Relaxed structures: amorphous SiO2/HfO2 with an oxide layer of 75% Pb and 25% Nb

Each slab has the added oxide between SiO2 below and HfO2 above. Learned potentials melted, quenched and relaxed it. DFT then relaxed only its middle, for up to 12 steps.

A slab (Hf24Nb2O107Pb6Si24), relaxed in r2SCAN:
163
Lattice="10.5 0 0 0 10.5 0 0 0 30" pbc="T T F"
O 7.487 4.775 5.405
O 4.785 4.361 5.515
O 6.222 2.207 5.677
O 9.976 4.324 5.839
O 2.153 3.563 5.874
O 9.567 6.902 5.87
Si 6.265 3.812 5.964
O 1.538 8.068 6.09
O 0.274 1.742 6.164
Si 8.825 5.439 6.168
O 6.051 10.086 6.237
O 8.296 1.01 6.331
O 9.984 9.557 6.259
Si 0.625 3.317 6.409
Si 3.409 4.463 6.397
O 2.889 5.972 6.419
O 4.306 8.141 6.494
Si 10.488 8.053 6.608
Si 6.728 1.001 6.661
Si 9.77 0.587 6.752
Si 2.859 7.511 6.859
Si 5.507 8.925 7.24
O 6.395 3.799 7.584
O 8.242 5.737 7.655
O 6.797 7.999 7.679
O 3.838 4.085 7.931
O 0.604 3.731 7.963
O 6.477 1.127 8.289
O 0.049 7.833 8.26
O 9.853 0.628 8.359
O 2.609 7.785 8.443
Si 7.15 6.618 8.472
Si 5.287 4.387 8.593
O 4.895 9.647 8.559
O 5.663 5.964 8.66
Si 1.286 8.18 9.273
Si 1.153 3.84 9.513
O 1.33 9.804 9.546
Si 5.838 10.457 9.615
Pb 7.889 2.37 9.739
Si 10.327 10.399 9.736
O 7.316 9.828 9.842
O 2.337 4.917 9.88
O 7.76 7.17 9.876
O 1.793 2.42 10.056
O 4.912 4.04 10.135
O 9.585 9.08 10.257
O 10.372 4.171 10.419
O 5.742 1.441 10.534
Si 8.067 8.598 10.599
O 7.772 4.405 10.706
O 1.106 7.385 10.671
O 10.05 1.044 10.83
Si 3.612 4.683 10.9
O 5.064 9.752 11.019
Si 9.145 4.331 11.501
Si 2.311 2.264 11.597
Si 4.926 0.665 11.746
O 3.348 1.054 11.78
O 4.01 5.992 11.751
O 3.121 3.597 12.013
O 7.94 8.585 12.184
Si 1.177 7.446 12.273
Si 10.03 1.549 12.387
O 9.111 2.882 12.355
O 9.504 5.491 12.547
O 1.087 2.018 12.635
O 2.684 8.102 12.661
O 1.646 5.996 12.96
Si 3.271 6.577 13.085
O 5.589 0.915 13.188
O 0.029 8.047 13.2
O 9.531 0.391 13.353
Pb 2.205 10.121 13.9
Hf 8.697 9.097 13.969
Nb 9.998 5.928 14.38
O 3.987 6.44 14.464
O 6.794 9.368 14.485
Si 5.679 0.012 14.574
O 8.729 7.165 14.884
O 4.209 9.96 14.887
O 9.473 4.338 15.197
Pb 6.73 3.301 15.262
O 0.831 6.215 15.648
O 6.237 1.04 15.716
O 1.62 9.256 15.796
Pb 3.187 4.932 16.042
O 9.023 9.987 15.981
O 0.425 1.716 16.707
O 8.111 2.469 16.818
O 5.661 4.555 16.878
Pb 7.284 6.568 16.973
Pb 3.649 8.775 17.011
Hf 0.424 10.214 17.035
Hf 9.946 3.378 17.086
Hf 7.728 0.557 17.165
O 2.714 6.674 17.509
O 9.146 5.367 17.727
Hf 0.77 6.521 17.694
O 10.431 8.372 17.839
O 3.469 3.72 18.148
O 0.938 4.454 18.074
O 2.167 10.104 18.223
O 6.293 0.134 18.439
O 9.298 0.129 18.647
Nb 5.118 4.341 18.811
O 7.948 7.509 18.854
O 9.373 3.017 19.103
O 5.559 6.273 19.069
O 6.112 2.893 19.223
O 0.035 6.744 19.701
Hf 9.555 8.557 19.733
Hf 9.567 4.979 19.763
Hf 2.385 3.347 19.864
O 1.159 1.711 20.014
O 3.744 1.72 19.959
Hf 2.497 0.122 20.084
Hf 5.775 0.999 20.136
Hf 9.56 1.405 20.288
Hf 6.741 7.109 20.399
O 4.068 4.391 20.513
O 0.764 4.322 20.639
O 7.771 5.366 20.595
O 0.561 9.741 20.56
O 4.343 9.841 20.552
O 7.682 1.265 20.696
O 7.745 9.014 20.655
O 2.487 2.909 22.187
O 5.99 2.906 22.185
O 9.485 2.908 22.184
O 2.492 8.159 22.191
O 5.985 8.157 22.185
O 9.487 8.157 22.188
O 2.487 0.187 22.383
O 5.985 0.185 22.384
O 9.487 0.184 22.381
O 2.488 5.437 22.381
O 5.988 5.434 22.379
O 9.488 5.436 22.382
Hf 0.737 4.324 22.669
Hf 4.237 4.322 22.668
Hf 7.737 4.322 22.668
Hf 0.737 9.574 22.672
Hf 4.236 9.572 22.673
Hf 7.735 9.573 22.669
Hf 2.487 1.66 23.772
Hf 5.987 1.66 23.772
Hf 9.486 1.66 23.769
Hf 2.489 6.908 23.774
Hf 5.988 6.909 23.77
Hf 9.488 6.909 23.773
O 0.734 2.956 24.143
O 4.238 2.955 24.143
O 7.737 2.957 24.146
O 0.736 8.205 24.147
O 4.24 8.204 24.149
O 7.734 8.206 24.144
O 0.736 0.515 24.196
O 4.235 0.513 24.198
O 7.737 0.514 24.194
O 0.738 5.763 24.196
O 4.239 5.761 24.194
O 7.738 5.763 24.194

A slab (Hf24Nb2O107Pb6Si24), relaxed in r2SCAN:
163
Lattice="10.5 0 0 0 10.5 0 0 0 30" pbc="T T F"
O 8.751 1.072 5.375
O 0.899 1.515 5.492
O 9.747 3.645 5.583
O 7.981 8.925 5.653
O 6.188 0.344 5.853
O 3.649 1.097 5.907
O 9.071 6.394 5.859
Si 9.928 2.061 5.963
Si 7.746 10.481 6.092
O 7.373 4.471 6.231
Si 8.949 4.845 6.364
Si 2.13 1.106 6.49
Si 8.864 7.868 6.534
O 10.311 8.581 6.613
Si 5.07 1.144 6.705
O 5.533 2.681 6.871
O 1.906 10.106 7.067
Si 6.373 3.944 7.382
O 9.815 1.931 7.592
O 2.064 2.247 7.624
O 8.029 0.079 7.698
O 5.334 5.141 7.723
Si 0.784 9.171 7.75
O 9.45 4.824 7.921
O 8.181 7.773 8.019
O 4.922 0.519 8.205
O 1.421 7.861 8.436
Si 9.256 0.728 8.531
O 7.304 3.575 8.676
O 10.433 10.126 8.762
O 3.167 4.187 8.872
Si 4.35 5.271 8.991
Si 2.384 2.801 9.087
O 3.718 6.763 9.071
Si 8.52 4.5 9.223
Si 7.941 7.471 9.558
Si 2.26 7.243 9.677
Si 4.641 0.829 9.767
O 7.947 5.886 9.806
O 3.451 1.93 9.903
O 1.083 3.051 9.985
O 9.131 1.029 10.131
O 3.867 9.985 10.235
O 5.175 4.949 10.346
O 6.582 7.967 10.321
O 9.166 8.192 10.323
O 9.231 3.835 10.486
O 1.478 6.064 10.498
O 5.919 1.178 10.606
O 1.314 0.304 10.829
O 2.2 8.311 10.89
Si 0.111 3.415 11.209
Si 2.577 9.847 11.166
Si 10.298 0.642 11.269
Si 5.468 4.779 11.923
Si 6.43 7.776 11.934
Si 9.335 8.367 11.92
O 10.349 2.058 12.084
Si 1.054 6.121 12.098
O 9.804 9.894 12.185
O 6.624 3.701 12.286
O 0.534 4.562 12.263
Pb 7.048 1.402 12.444
O 6.271 6.211 12.375
O 10.253 7.126 12.39
O 5.184 8.571 12.526
O 7.857 8.22 12.619
O 2.969 10.071 12.702
O 4.186 4.66 12.848
O 2.061 6.519 13.253
Si 4.352 9.653 13.44
Pb 8.134 4.933 13.528
O 5.261 0.452 13.676
Pb 3.773 6.061 14.477
O 3.886 8.86 14.773
O 6.929 2.27 15.109
Pb 4.664 2.111 15.214
O 0.205 9.396 15.259
O 7.047 4.893 15.362
Pb 0.281 7.204 15.789
Si 7.158 3.491 16.191
Pb 7.594 9.908 16.415
O 4.907 0.333 16.563
O 2.173 0.316 16.683
Nb 3.821 9.356 16.698
Nb 0.479 10.12 16.917
O 5.224 8.143 17.026
O 2.033 8.18 16.999
O 9.209 8.202 17.036
O 9.402 0.71 17.104
O 8.525 3.4 17.054
O 5.856 3.337 17.186
O 7.288 9.295 18.65
Hf 9.26 2.468 18.65
O 0.448 3.801 18.737
O 0.37 9.22 18.744
O 3.718 9.234 18.733
O 0.563 1.294 18.82
O 3.664 3.901 18.819
O 3.76 1.403 18.93
O 7.279 1.632 18.895
O 0.294 6.657 18.852
O 3.796 6.708 18.931
O 7.293 6.707 18.884
Hf 5.396 2.616 18.998
Hf 9.02 7.926 19.029
Hf 2.048 7.877 19.149
Hf 5.566 7.919 19.056
Hf 2.084 2.7 19.311
O 8.821 4.112 19.979
O 5.728 4.156 20.241
Hf 7.323 0.131 20.299
Hf 0.245 5.208 20.266
Hf 3.796 5.28 20.333
Hf 0.309 0.016 20.399
Hf 3.812 0.009 20.393
Hf 7.334 5.383 20.412
O 5.568 9.384 20.488
O 9.045 9.366 20.49
O 2.062 9.331 20.61
O 9.145 1.391 20.7
O 2.014 4.117 20.726
O 5.542 1.39 20.809
O 2.026 6.588 20.784
O 5.537 6.637 20.817
O 9.086 6.585 20.813
O 2.065 1.375 20.881
O 0.31 0.228 22.478
O 3.811 0.223 22.476
O 7.315 0.221 22.477
O 0.317 5.478 22.483
O 3.809 5.471 22.481
O 7.311 5.472 22.478
O 3.812 2.749 22.673
O 7.314 2.748 22.672
O 0.313 2.756 22.669
O 0.314 8.004 22.672
O 3.812 7.997 22.675
O 7.314 7.998 22.673
Hf 2.06 1.637 22.959
Hf 5.562 1.635 22.96
Hf 9.064 1.636 22.962
Hf 2.062 6.885 22.967
Hf 5.562 6.884 22.964
Hf 9.065 6.887 22.963
Hf 0.314 4.221 24.064
Hf 3.812 4.22 24.064
Hf 7.313 4.22 24.062
Hf 0.314 9.474 24.062
Hf 3.813 9.471 24.061
Hf 7.314 9.471 24.061
O 2.061 0.266 24.431
O 5.562 0.264 24.433
O 9.061 0.264 24.437
O 2.063 5.515 24.443
O 5.561 5.513 24.436
O 9.06 5.514 24.434
O 2.061 3.072 24.488
O 5.563 3.072 24.486
O 9.065 3.072 24.49
O 2.063 8.325 24.491
O 5.563 8.323 24.487
O 9.064 8.323 24.489

A slab (Hf24Nb2O107Pb6Si24), relaxed in r2SCAN:
163
Lattice="10.5 0 0 0 10.5 0 0 0 31" pbc="T T F"
O 8.5 3.417 5.495
O 6.526 1.433 6.014
Si 7.221 2.867 6.415
O 3.839 0.305 6.583
O 5.876 3.805 6.628
Si 9.366 3.855 6.885
Si 5.399 0.698 6.98
O 9.153 5.465 7.037
O 0.466 3.497 7.105
O 6.089 9.77 7.248
O 1.533 9.385 7.435
Si 2.679 0.043 7.731
O 3.312 3.668 7.728
O 8.234 2.994 7.767
O 7.688 7.738 7.825
Si 4.943 3.433 7.939
O 1.906 1.447 7.963
Si 1.785 3.06 8.03
O 5.182 1.82 8.17
Si 8.811 6.591 8.158
O 10.291 7.312 8.35
Si 6.584 8.789 8.415
Si 1.046 8.331 8.613
O 5.242 8.067 9.038
O 5.672 4.279 9.118
O 2.461 7.602 9.057
O 3.459 9.999 9.077
O 8.081 5.749 9.356
O 1.367 3.552 9.526
O 7.314 9.8 9.464
Si 3.756 8.474 9.609
O 0.505 9.265 9.827
Si 6.816 4.928 10
O 6.078 6.021 10.932
Si 0.86 3.564 11.049
O 7.455 3.777 10.962
Si 7.657 9.688 11.083
O 3.897 8.372 11.223
O 0.726 2.02 11.432
O 4.362 3.637 11.414
O 9.968 4.373 11.371
O 7.653 8.086 11.419
Si 0.073 9.281 11.393
O 9.177 10.132 11.401
Pb 4.677 1.414 11.497
O 6.641 0.01 12.014
O 1.881 4.343 12.021
O 0.004 7.806 11.964
Si 8.505 4.238 12.098
Si 6.905 6.833 12.053
O 1.114 10.145 12.305
Si 3.481 4.456 12.444
O 3.542 6.089 12.532
O 8.019 5.741 12.639
Si 4.144 7.578 12.64
Si 1.094 1.179 12.771
O 5.742 7.423 13.034
O 2.572 1.593 13.264
O 8.57 3.222 13.325
Pb 0.498 6.238 13.335
O 5.029 1.593 13.794
O 3.39 8.453 13.764
O 0.013 1.551 13.884
O 3.693 3.869 13.939
Si 3.646 2.281 14.351
Pb 6.352 10.318 14.374
Si 9.155 2.184 14.476
O 8.072 1.089 14.936
O 2.038 6.99 15.446
Si 3.024 8.291 15.378
O 1.429 4.481 15.596
O 9.384 3.047 15.834
O 10.058 6.367 15.827
O 2.117 9.583 15.816
O 3.288 2.057 15.872
Pb 7.592 4.673 15.983
O 4.429 7.984 16.079
Si 1.099 5.889 16.239
O 10.407 0.762 16.502
O 7.428 7.833 16.759
Si 0.929 10.036 16.892
Pb 1.498 2.761 17.014
O 7.123 2.753 17.201
O 0.047 8.743 17.211
Nb 8.62 1.571 17.329
O 5.405 5.67 17.294
Hf 9.257 7.284 17.469
Nb 5.754 7.503 17.563
O 7.818 0.05 17.917
O 8.433 5.428 17.86
O 1.158 5.983 17.86
Pb 5.065 3.574 18.136
O 1.665 0.189 18.175
O 4.955 9.035 18.323
O 9.229 1.879 19.074
O 6.619 6.968 19.347
O 9.668 7.015 19.491
O 2.556 4.107 19.651
O 6.544 4.13 19.747
Hf 1.019 5.371 19.783
O 9.843 4.338 19.875
Hf 8.041 5.482 19.888
O 2.896 9.089 19.914
O 9.949 9.737 19.944
Hf 4.709 10.244 19.91
O 6.012 1.377 20.045
Hf 1.42 0.003 20.133
Hf 8.11 0.183 20.079
O 6.567 9.418 20.136
O 3.246 1.188 20.346
O 0.9 1.693 21.114
O 1.283 6.842 21.082
Hf 2.734 2.93 21.259
Hf 6.455 2.881 21.309
Hf 9.805 2.899 21.314
O 4.641 6.819 21.292
Hf 6.384 7.841 21.326
Hf 9.858 8.135 21.275
O 8.211 1.623 21.488
O 8.139 6.814 21.494
Hf 3.008 7.864 21.453
O 4.595 3.601 21.764
O 1.076 4.148 21.81
O 8.102 4.157 21.782
O 1.14 9.299 21.841
O 4.632 9.384 21.799
O 8.282 9.368 21.826
O 2.881 2.909 23.461
O 6.377 2.913 23.464
O 9.883 2.916 23.46
O 2.882 8.161 23.452
O 6.382 8.164 23.457
O 9.882 8.166 23.461
O 6.384 0.192 23.65
O 9.883 0.192 23.647
O 2.881 5.435 23.648
O 2.883 0.187 23.655
O 6.383 5.439 23.651
O 9.881 5.443 23.658
Hf 1.129 4.324 23.943
Hf 4.632 4.32 23.942
Hf 8.133 4.327 23.945
Hf 1.132 9.574 23.939
Hf 4.634 9.574 23.939
Hf 8.133 9.575 23.939
Hf 2.883 1.658 25.046
Hf 6.383 1.657 25.045
Hf 9.884 1.659 25.041
Hf 2.883 6.908 25.036
Hf 6.383 6.911 25.04
Hf 9.883 6.913 25.046
O 1.129 2.951 25.418
O 4.628 2.953 25.421
O 8.134 2.951 25.415
O 1.135 8.203 25.412
O 4.631 8.203 25.41
O 8.132 8.205 25.413
O 1.131 0.509 25.468
O 4.635 0.511 25.466
O 8.133 0.51 25.467
O 1.134 5.762 25.469
O 4.632 5.761 25.463
O 8.13 5.763 25.474

A slab (Hf24Nb2O107Pb6Si24), relaxed in r2SCAN:
163
Lattice="10.5 0 0 0 10.5 0 0 0 30" pbc="T T F"
O 8.848 3.365 5.439
O 1.021 2.878 5.459
O 9.662 0.844 5.59
O 3.728 3.622 5.625
O 1.872 5.429 5.646
O 8.934 8.699 5.587
O 8.555 5.945 5.669
O 5.6 1.878 5.927
O 6.349 4.383 5.921
Si 10.038 2.383 5.979
Si 2.183 3.877 6.055
Si 7.954 4.515 6.185
O 3.03 7.819 6.273
Si 8.817 10.15 6.322
Si 5.149 3.364 6.373
Si 9.135 7.288 6.388
O 4.617 9.996 6.442
O 7.244 10.468 6.438
Si 1.817 6.752 6.601
O 0.26 7.228 6.566
Si 5.798 0.552 6.818
Si 4.233 8.568 7.108
O 5.679 7.827 7.303
O 10.024 2.492 7.607
O 2.139 3.711 7.676
O 8.223 7.359 7.747
O 8.171 4.303 7.801
O 9.385 9.998 7.823
O 4.959 3.397 8.001
O 2.187 6.271 8.113
O 5.723 0.973 8.4
Si 9.48 3.697 8.549
Si 6.803 7.678 8.472
O 3.749 8.803 8.622
O 1.15 9.013 8.62
O 0.044 4.913 8.652
Si 1.66 4.864 8.708
Si 10.202 9.527 9.104
Si 5.316 2.354 9.182
Si 2.496 9.338 9.427
O 2.62 0.413 9.512
O 6.342 6.503 9.502
O 6.999 8.982 9.465
O 9.447 8.389 10
O 10.369 0.257 10.137
O 4.021 2.36 10.116
O 9.42 3.107 10.074
O 6.503 2.787 10.181
O 2.101 4.993 10.256
O 1.462 2.429 10.636
Si 2.791 1.513 10.685
Si 8.027 8.765 10.728
O 2.487 8.687 10.919
Si 6.491 6.336 11.12
Si 0.036 2.858 11.24
O 7.237 4.955 11.448
O 7.403 7.591 11.638
Si 9.907 0.094 11.687
Si 6.55 3.48 11.665
O 8.355 10.06 11.668
Si 1.539 5.311 11.752
O 5.053 6.377 11.901
O 0.984 6.833 11.992
O 3.056 0.827 12.105
O 0.336 4.238 12.058
O 10.052 1.627 12.249
O 5.037 3.792 12.214
Si 1.535 8.345 12.25
O 0.332 9.454 12.389
Pb 4.294 9.608 12.547
O 7.328 2.589 12.71
O 2.799 5.114 12.737
Si 4.42 5.153 12.838
O 2.591 8.522 13.445
O 4.805 5.326 14.373
Pb 8.482 2.643 14.515
O 9.107 4.832 14.627
O 6.98 6.46 16.148
Pb 5.495 1.675 16.247
O 7.004 3.862 16.154
Hf 5.314 5.283 16.286
Nb 8.398 5.28 16.257
Pb 2.824 8.672 16.267
Pb 0.755 1.676 16.445
Pb 1.115 5.177 16.636
O 4.335 3.519 16.834
O 4.132 6.854 16.842
O 4.104 10.423 16.816
O 9.899 0.159 16.883
O 9.79 6.549 16.858
O 9.809 3.627 16.973
O 5.65 1.641 18.547
O 8.318 5.086 18.526
O 5.574 5.258 18.533
O 0.457 1.983 18.642
O 2.976 8.677 18.582
O 8.296 8.662 18.595
O 3.099 1.71 18.692
O 8.454 1.789 18.7
O 3.024 5.173 18.671
O 0.306 8.626 18.672
O 0.36 5.173 18.768
O 5.487 8.686 18.773
Hf 9.483 10.316 18.789
Hf 4.166 3.446 18.934
Hf 4.225 6.977 18.947
Hf 9.511 6.998 18.915
Hf 4.225 10.416 18.915
Nb 9.472 3.412 19.009
Hf 6.853 5.208 20.144
Hf 1.695 1.68 20.214
Hf 6.911 1.674 20.172
Hf 1.61 8.702 20.191
Hf 6.899 8.692 20.167
Hf 1.697 5.225 20.259
O 8 6.894 20.336
O 7.978 10.446 20.321
O 8.025 3.494 20.405
O 2.769 6.981 20.43
O 2.765 10.409 20.402
O 2.731 3.45 20.483
O 0.224 10.494 20.525
O 5.479 0.03 20.623
O 0.139 3.449 20.621
O 5.479 3.457 20.556
O 0.218 6.947 20.631
O 5.481 6.865 20.629
O 1.344 1.704 22.288
O 6.597 1.707 22.307
O 1.345 5.199 22.291
O 6.595 5.206 22.306
O 1.345 8.705 22.29
O 6.598 8.701 22.306
O 4.069 1.703 22.494
O 9.316 1.7 22.491
O 4.071 5.2 22.497
O 9.316 5.202 22.485
O 4.072 8.705 22.496
O 9.317 8.7 22.482
Hf 5.187 3.451 22.793
Hf 10.434 3.452 22.77
Hf 5.188 6.953 22.79
Hf 10.435 6.951 22.769
Hf 5.186 10.454 22.789
Hf 10.434 10.451 22.768
Hf 2.593 1.701 23.878
Hf 7.852 1.699 23.889
Hf 2.597 5.199 23.879
Hf 7.853 5.201 23.886
Hf 2.596 8.702 23.877
Hf 7.854 8.698 23.884
O 1.302 3.451 24.244
O 1.303 6.952 24.244
O 1.301 10.457 24.243
O 3.744 3.449 24.314
O 6.558 3.455 24.266
O 9.001 3.452 24.302
O 3.743 6.951 24.306
O 6.557 6.953 24.266
O 9.001 6.951 24.3
O 9 10.445 24.303
O 3.742 10.452 24.31
O 6.557 10.454 24.261

A slab (Hf24Nb2O107Pb6Si24), relaxed in r2SCAN:
163
Lattice="10.5 0 0 0 10.5 0 0 0 30" pbc="T T F"
O 0.058 4.29 5.306
O 0.013 8.662 5.298
O 9.067 2.102 5.414
O 8.322 10.027 5.376
O 1.52 6.485 5.548
O 8.272 7.332 5.571
O 2.578 8.879 5.637
O 6.614 1.457 5.695
O 2.605 4.09 5.671
O 8.034 4.657 5.768
Si 9.034 8.709 5.947
Si 9.26 3.594 5.974
Si 1.323 4.971 6.045
Si 1.286 8.006 6.026
Si 8.101 0.973 6.05
O 4.821 10.1 6.061
O 4.25 2.17 6.155
O 4.728 7.453 6.192
O 4.949 4.838 6.493
Si 3.943 8.838 6.487
Si 5.319 1.043 6.551
Si 3.852 3.66 6.583
Si 8.076 6.075 6.575
Si 5.199 6.271 7.197
O 6.773 6.34 7.459
O 9.481 3.463 7.592
O 1.049 8.034 7.638
O 9.126 8.83 7.572
O 8.233 0.871 7.673
O 1.112 4.947 7.673
O 9.29 6.03 7.656
O 5.707 0.946 8.141
O 3.523 3.583 8.143
O 3.565 8.89 8.066
Si 10.117 4.784 8.296
O 4.507 6.543 8.645
Si 10.39 8.672 8.574
O 0.504 10.129 8.752
Si 7.152 0.854 8.892
O 1.491 1.993 8.92
Si 3.432 7.663 9.221
Si 2.855 2.887 9.425
O 2.132 6.792 9.734
Si 0.868 0.79 9.75
O 10.388 5.071 9.843
O 7.207 10.018 9.755
O 7.358 2.14 9.91
O 10.019 7.949 9.948
O 2.296 4.177 10.254
O 3.967 2.322 10.404
Si 1.386 5.463 10.389
O 10.019 1.102 10.59
Pb 6.56 8.101 10.63
O 3.94 8.334 10.651
O 1.963 0.281 10.82
Si 7.581 2.524 11.457
Si 9.684 7.959 11.537
O 8.37 3.933 11.58
O 8.668 6.73 11.775
O 6.329 5.539 11.861
O 8.972 9.379 11.893
Si 9.584 0.396 11.987
Pb 4.488 3.903 11.998
O 1.177 5.586 11.982
Si 7.848 5.334 12.303
Si 3.762 8.442 12.321
Si 2.001 0.462 12.424
O 8.316 1.323 12.377
O 6.257 2.527 12.421
O 0.531 8.003 12.402
O 0.421 0.365 12.919
O 2.953 7.183 12.94
O 5.283 8.402 12.858
O 2.988 9.762 12.858
O 2.565 1.888 12.968
Si 1.384 6.774 13.062
O 8.272 5.25 13.865
Hf 6.885 1.608 14.282
O 0.502 3.846 14.361
O 0.805 6.439 14.497
Nb 2.003 2.865 14.57
O 6.074 10.382 14.725
Nb 5.538 8.246 14.946
O 8.634 1.957 14.954
O 5.261 6.339 15.11
Hf 9.717 5.322 15.223
O 3.366 3.856 15.323
O 5.932 2.918 15.374
O 1.335 1.509 15.564
O 4.061 8.791 15.791
Hf 5.264 4.598 16.132
O 6.952 8.199 16.108
Pb 0.235 8.763 16.164
O 9.283 6.948 16.291
Hf 9.944 1.913 16.499
O 9.31 10.457 16.716
Pb 4.364 0.297 16.785
O 9.719 4.046 16.78
O 7.081 5.107 17.135
Hf 7.622 7.008 17.613
O 6.131 10.212 17.91
O 0.736 1.852 18.037
O 8.34 2.097 17.974
O 4.667 4.462 18.026
Hf 8.037 0.112 18.323
O 2.994 6.828 18.343
O 0.566 8.363 18.316
Hf 8.449 4.055 18.61
O 3.912 9.589 18.765
O 9.031 6.122 18.913
O 7.99 8.549 18.879
O 5.86 7.265 19.009
Pb 0.868 5.259 19.176
Hf 2.329 8.515 19.349
Hf 4.334 6.026 19.471
O 9.689 10.241 19.46
Pb 4.991 2.786 19.567
O 9.963 3.528 19.738
Hf 0.249 1.373 19.838
Hf 5.622 9.288 19.799
Hf 9.708 8.175 19.967
O 7.01 3.913 20.056
O 6.987 0.31 20.18
O 1.802 10.493 20.22
O 3.424 4.295 20.384
O 1.001 7.503 20.581
O 3.587 7.433 20.746
O 9.252 1.528 21.363
O 4.392 9.966 21.444
O 1.29 2.096 21.507
O 0.994 5.263 21.628
O 9.207 6.401 21.716
O 5.79 5.615 21.832
O 9.379 9.231 21.772
O 6.694 8.989 21.913
Hf 2.583 0.438 22.113
Hf 2.297 3.784 22.078
Hf 7.282 4.096 22.099
Hf 7.724 0.335 22.181
O 6.587 2.174 22.254
Hf 2.189 7.045 22.335
O 1.731 9.014 22.45
O 3.61 2.334 22.605
Hf 7.861 7.518 22.861
Hf 10.281 2.019 23.024
O 8.915 3.515 23.145
O 3.225 5.24 23.084
Hf 10.07 5.327 23.241
Hf 5.069 9.154 23.316
O 7.792 5.59 23.547
O 3.773 7.568 23.542
Hf 10.454 9.298 23.482
O 1.102 0.57 23.634
Hf 5.08 5.827 23.647
O 9.104 0.476 23.689
Hf 5.196 1.925 23.687
O 0.877 3.708 23.666
O 0.653 6.987 23.727
O 3.874 0.217 23.846
O 6.388 0.235 23.807
O 6.158 7.54 24.08
O 5.527 3.875 24.161
O 8.92 8.276 24.254

A slab (Hf24Nb2O107Pb6Si24), relaxed in r2SCAN:
163
Lattice="10.5 0 0 0 10.5 0 0 0 30" pbc="T T F"
O 4.976 3.59 5.42
O 7.311 4.863 5.471
O 5.118 6.359 5.48
O 6.064 8.851 5.532
O 5.819 0.955 5.621
O 8.697 2.614 5.726
O 8.28 0.032 5.752
O 0.345 1.408 5.798
O 3.318 1.573 5.898
Si 5.746 4.946 5.936
O 3.46 8.271 6.135
Si 4.845 2.131 6.172
O 9.864 5.05 6.229
Si 5.002 7.804 6.21
Si 6.719 10.214 6.157
Si 9.296 1.217 6.302
Si 8.514 4.124 6.284
Si 1.825 1.175 6.476
O 1.703 10.051 6.481
O 1.164 7.209 6.687
Si 2.095 8.552 6.962
Si 0.31 5.913 7.261
O 5.679 4.941 7.569
O 5.481 2.404 7.682
O 1.847 2.175 7.764
O 7.958 3.794 7.78
O 5.318 7.782 7.81
O 6.62 9.999 7.794
O 9.252 0.925 7.931
O 1.253 4.799 7.993
Si 6.4 3.652 8.253
O 9.771 6.56 8.286
O 2.117 8.838 8.56
Si 1.799 3.466 8.742
Si 5.643 9.071 8.743
O 8.858 8.914 8.96
O 3.336 3.899 9.062
O 4.357 10.012 9.061
Si 9.039 0.015 9.27
Si 9.498 7.501 9.547
Si 2.878 9.792 9.62
O 5.847 3.69 9.83
O 2.443 0.806 9.915
O 6.236 8.54 10.142
O 7.822 0.604 10.191
O 1.155 3.048 10.181
O 10.342 0.108 10.263
Si 4.295 3.937 10.372
O 8.436 6.636 10.386
O 0.373 7.656 10.408
Si 2.139 1.963 10.978
O 2.677 8.984 10.976
O 4.179 5.365 11.14
O 3.537 2.761 11.336
Si 1.427 8.123 11.555
Si 7.609 0.687 11.815
Si 6.178 8.471 11.768
Si 0.052 0.143 11.893
Si 8.26 6.292 11.971
O 7.466 4.867 12.121
O 1.178 1.339 12.151
O 2.23 6.874 12.229
O 4.778 7.779 12.207
O 6.521 10.024 12.247
O 7.112 2.154 12.264
Si 3.841 6.42 12.375
O 0.603 9.22 12.447
O 9.076 0.418 12.515
O 7.323 7.548 12.459
O 9.653 6.221 12.748
Pb 0.482 4.498 12.823
Si 7.618 3.54 13.065
O 9.206 3.324 13.474
O 4.03 5.715 13.783
O 6.769 3.722 14.411
Pb 4.919 1.989 14.778
Pb 5.909 5.896 15.046
O 0.859 2.615 15.27
O 1.484 9.634 15.441
Pb 9.055 2.498 15.782
Pb 1.399 4.885 16.044
Pb 7.106 9.526 16.14
O 3.419 1.039 16.152
O 4.54 3.635 16.306
Hf 1.466 1.085 16.37
O 6.052 0.939 16.491
O 9.989 7.657 16.738
O 10.123 0.134 16.863
O 9.918 4.309 16.88
Nb 1.063 8.672 16.93
O 5.066 8.962 16.91
O 4.958 5.953 17.074
O 2.39 7.407 17.326
Hf 4.485 0.353 17.797
O 2.35 10.059 17.977
O 0.916 1.988 18.123
Nb 4.324 4.134 18.058
O 2.44 4.732 18.071
Hf 4.331 7.538 18.238
O 8.084 9.442 18.351
O 3.704 2.308 18.535
O 8.084 5.757 18.454
O 8.683 2.324 18.591
Hf 9.138 7.531 18.643
Hf 9.733 0.501 18.813
Hf 9.558 4.302 18.843
O 0.223 8.935 18.922
O 6.023 3.797 19.079
O 6.287 7.548 19.097
O 6.012 0.799 19.219
O 0.085 6.167 19.16
O 4.582 9.302 19.374
O 4.542 5.801 19.457
Hf 1.985 2.291 19.862
Hf 7.15 2.27 19.931
Hf 1.902 5.603 19.923
Hf 6.622 5.707 19.887
Hf 6.672 9.393 19.907
O 0.586 3.883 20.05
Hf 1.998 9.527 19.96
O 0.615 0.599 20.22
O 2.642 7.549 20.231
O 8.227 0.503 20.437
O 3.096 0.636 20.496
O 3.053 3.99 20.502
O 8.136 4.127 20.455
O 8.271 7.68 20.484
O 1.769 2.318 22.079
O 7.02 2.314 22.078
O 1.771 5.811 22.074
O 7.019 5.816 22.074
O 1.769 9.328 22.071
O 7.017 9.326 22.07
O 4.295 2.313 22.268
O 9.544 2.316 22.277
O 4.293 5.809 22.274
O 9.541 5.813 22.271
O 4.291 9.313 22.271
O 9.542 9.318 22.267
Hf 3.176 0.563 22.56
Hf 8.426 0.566 22.562
Hf 3.176 4.06 22.565
Hf 8.428 4.063 22.565
Hf 3.182 7.561 22.561
Hf 8.429 7.566 22.558
Hf 0.513 2.315 23.665
Hf 5.759 2.311 23.66
Hf 0.514 5.813 23.656
Hf 5.764 5.81 23.659
Hf 0.513 9.318 23.655
Hf 5.764 9.315 23.656
O 1.802 0.566 24.033
O 7.051 0.563 24.035
O 1.804 4.065 24.037
O 7.052 4.065 24.034
O 1.806 7.567 24.026
O 7.056 7.567 24.027
O 4.609 0.563 24.085
O 9.86 0.563 24.089
O 4.612 4.059 24.09
O 9.863 4.067 24.091
O 4.617 7.561 24.086
O 9.867 7.566 24.079
